Relaxed surfaces of Na4Fe5Ge7O24 (P1)

Miller indices refer to the conventional cell with roughly a = 10.0 Å, b = 8.9 Å, c = 5.5 Å, alpha = 90.0°, beta = 107.5°, gamma = 90.0°. A slab's termination, or an adsorbate's site, needn't be the most stable one. Unless it was free, the lattice is the bulk crystal's, which may come from another functional.

A (1-10) slab (20 Fe, 28 Ge, 16 Na and 96 O atoms), relaxed in r2SCAN+U with the first 80 atoms held:
160
Lattice="11.0249 0 0 -2.5695 13.1704 0 0 0 27.5281" pbc="T T F"
O 2.02 0.936 10.095
O 7.532 0.936 10.095
O -0.853 4.617 10.094
O 4.66 4.617 10.094
Ge 0.583 5.629 10.056
Ge 6.096 5.629 10.056
O 3.562 7.495 10.129
O 9.074 7.495 10.129
O 0.527 11.241 10.063
O 6.039 11.241 10.063
Ge 2.015 12.184 10.059
Ge 7.527 12.184 10.059
O 1.904 4.469 10.246
O 7.417 4.469 10.246
Na 0.003 2.329 10.442
Na 5.515 2.329 10.442
O 3.27 10.971 10.371
O 8.783 10.971 10.371
Na 1.503 8.92 10.521
Na 7.016 8.92 10.521
O 4.553 0.236 11.313
O 10.065 0.236 11.313
Ge 3.338 4.47 11.266
Ge 8.85 4.47 11.266
O 0.577 6.845 11.315
O 6.09 6.845 11.315
Ge -0.742 11.054 11.291
Ge 4.771 11.054 11.291
Fe 2.772 1.108 11.876
Fe 8.284 1.108 11.876
O 3.541 2.891 11.931
O 9.054 2.891 11.931
Fe -1.209 7.662 11.916
Fe 4.303 7.662 11.916
O -0.45 9.475 11.927
O 5.062 9.475 11.927
O 3.333 5.816 12.381
O 8.845 5.816 12.381
O -0.764 12.433 12.372
O 4.748 12.433 12.372
O 0.994 1.786 12.65
O 6.506 1.786 12.65
O 2.537 8.275 12.72
O 8.049 8.275 12.72
O 0.778 4.706 13.069
O 6.29 4.706 13.069
Fe 1.548 6.494 13.16
Fe 7.061 6.494 13.16
O 2.21 11.393 13.195
O 7.722 11.393 13.195
Fe -2.531 13.169 13.165
Fe 2.982 13.169 13.165
O 3.743 0.792 13.736
O 9.256 0.792 13.736
O -0.243 7.342 13.744
O 5.269 7.342 13.744
Fe 2.494 9.753 13.692
Fe 8.006 9.753 13.692
Ge 0.977 3.141 13.759
Ge 6.489 3.141 13.759
Na 4.292 5.281 14.528
Na 9.805 5.281 14.528
Na 0.217 11.82 14.509
Na 5.73 11.82 14.509
O -1.491 9.834 14.645
O 4.021 9.834 14.645
O 2.401 3.151 14.791
O 7.913 3.151 14.791
O 0.758 0.173 14.944
O 6.271 0.173 14.944
O -0.35 3.016 14.931
O 5.163 3.016 14.931
O 2.282 6.646 14.942
O 7.795 6.646 14.942
Ge 3.729 1.998 15.001
Ge 9.241 1.998 15.001
Ge -0.269 8.597 14.973
Ge 5.244 8.597 14.973
O 1.194 9.543 14.98
O 6.707 9.543 14.98
O 0.692 7.719 6.088
O 6.204 7.719 6.088
O 4.763 1.031 6.16
O 10.277 1.03 6.16
O -0.459 4.299 6.457
O 5.053 4.299 6.457
O 0.995 10.764 6.47
O 6.508 10.764 6.471
Fe -0.08 6.132 6.83
Fe 5.432 6.132 6.83
Fe 4.98 2.578 6.945
Fe 10.493 2.578 6.945
Fe 1.395 12.593 6.861
Fe 6.908 12.593 6.86
Ge 0.909 9.122 7.087
Ge 6.421 9.122 7.087
O 2.286 0.03 7.391
O 7.799 0.031 7.391
O 3.72 6.667 7.381
O 9.232 6.667 7.381
O 0.938 2.535 8.034
O 6.449 2.535 8.036
Na 2.778 4.656 8.024
Na 8.29 4.656 8.023
Na -1.241 11.274 8.115
Na 4.274 11.275 8.117
O 3.621 2.501 8.212
O 9.133 2.502 8.211
O -0.476 9.129 8.24
O 2.294 9.078 8.202
O 5.037 9.13 8.241
O 7.807 9.078 8.202
Ge 2.233 1.429 8.432
Ge 7.745 1.429 8.431
O 0.881 6.194 8.452
O 6.394 6.194 8.451
Ge 3.674 8.011 8.476
Ge 9.186 8.011 8.476
O 2.395 12.682 8.456
O 7.907 12.683 8.456
O 3.446 1.473 16.617
O 8.959 1.473 16.617
Ge 2.063 6.165 16.596
Ge 7.576 6.165 16.596
O -0.685 8.072 16.571
O 4.829 8.073 16.572
Ge -1.907 12.794 16.596
Ge 3.605 12.794 16.596
O 0.657 5.089 16.76
O 6.17 5.089 16.759
Na 2.891 9.458 16.823
Na 8.403 9.458 16.82
O 2.268 11.651 16.832
O 7.78 11.651 16.831
O -0.495 11.77 16.818
O 5.017 11.77 16.818
Na 1.544 2.951 17.029
Na 7.056 2.951 17.029
O 3.388 5.059 16.961
O 8.9 5.059 16.96
O 1.985 7.541 17.649
O 7.499 7.541 17.649
O 0.598 0.973 17.686
O 6.11 0.973 17.686
Ge -0.67 5.064 17.984
Ge 4.843 5.064 17.984
Ge 0.863 11.664 17.961
Ge 6.376 11.664 17.961
Fe 4.414 1.543 18.242
Fe 9.927 1.543 18.242
Fe 0.295 8.143 18.198
Fe 5.809 8.143 18.198
O 0.733 10.003 18.53
O 6.246 10.003 18.531
O 4.832 3.411 18.587
O 10.345 3.411 18.587
O -0.45 6.52 18.917
O 5.063 6.519 18.917
O 1.084 13.091 18.939
O 6.597 13.091 18.939
